Relaxed surfaces of BaHf12Se8 (P4/mmm)

Miller indices refer to the conventional cell with roughly a = 7.1 Å, c = 10.3 Å. A slab's termination, or an adsorbate's site, needn't be the most stable one. Unless it was free, the lattice is the bulk crystal's, which may come from another functional.

A (001) slab with Hf12Se8 beyond the crystal's formula (1 Ba, 24 Hf and 16 Se atoms), relaxed in r2SCAN:
41
Lattice="7.1058 0 0 0 7.1058 0 0 0 31.9576" pbc="T T F"
Se 1.771 1.771 7.923
Se 5.335 1.771 7.923
Se 1.771 5.335 7.923
Se 5.335 5.335 7.923
Hf 0 0 9.025
Hf 3.553 0 8.993
Hf 0 3.553 8.993
Hf 3.553 3.553 8.976
Hf 1.802 1.802 10.779
Hf 5.304 1.802 10.779
Hf 1.802 5.304 10.779
Hf 5.304 5.304 10.779
Hf 0 0 12.429
Hf 3.553 0 12.559
Hf 0 3.553 12.559
Hf 3.553 3.553 12.59
Se 1.762 1.762 13.663
Se 5.343 1.762 13.663
Se 1.762 5.343 13.663
Se 5.343 5.343 13.663
Ba 0 0 15.979
Se 1.762 1.762 18.295
Se 5.343 1.762 18.295
Se 1.762 5.343 18.295
Se 5.343 5.343 18.295
Hf 3.553 0 19.399
Hf 0 3.553 19.399
Hf 3.553 3.553 19.368
Hf 0 0 19.528
Hf 1.802 1.802 21.179
Hf 5.304 1.802 21.179
Hf 1.802 5.304 21.179
Hf 5.304 5.304 21.179
Hf 0 0 22.932
Hf 3.553 0 22.965
Hf 0 3.553 22.965
Hf 3.553 3.553 22.982
Se 1.771 1.771 24.035
Se 5.335 1.771 24.035
Se 1.771 5.335 24.035
Se 5.335 5.335 24.035

A (001) slab (2 Ba, 24 Hf and 16 Se atoms), relaxed in r2SCAN:
42
Lattice="7.1058 0 0 0 14.2116 0 0 0 26.196" pbc="T T F"
Ba 0 0 8.205
Se 1.756 1.754 10.203
Se 5.35 1.754 10.203
Se 1.767 5.336 10.22
Se 5.339 5.336 10.22
Se 1.767 8.876 10.22
Se 5.339 8.876 10.22
Se 1.756 12.458 10.203
Se 5.35 12.458 10.203
Hf 3.553 0 11.32
Hf 0 3.556 11.318
Hf 3.553 3.568 11.276
Hf 3.553 7.106 11.311
Hf 3.553 10.644 11.276
Hf 0 10.655 11.318
Hf 0 7.106 11.361
Hf 0 0 11.53
Hf 1.821 1.82 13.105
Hf 5.284 1.82 13.105
Hf 1.821 5.286 13.091
Hf 5.284 5.286 13.091
Hf 1.821 8.925 13.091
Hf 5.284 8.925 13.091
Hf 1.821 12.392 13.105
Hf 5.284 12.392 13.105
Hf 0 7.106 14.666
Hf 0 0 14.835
Hf 3.553 0 14.885
Hf 0 3.55 14.878
Hf 3.553 3.538 14.92
Hf 3.553 7.106 14.876
Hf 0 10.662 14.878
Hf 3.553 10.673 14.92
Se 1.767 1.77 15.976
Se 5.339 1.77 15.976
Se 1.756 5.352 15.993
Se 5.35 5.352 15.993
Se 1.756 8.86 15.993
Se 5.35 8.86 15.993
Se 1.767 12.442 15.976
Se 5.339 12.442 15.976
Ba 0 7.106 17.991
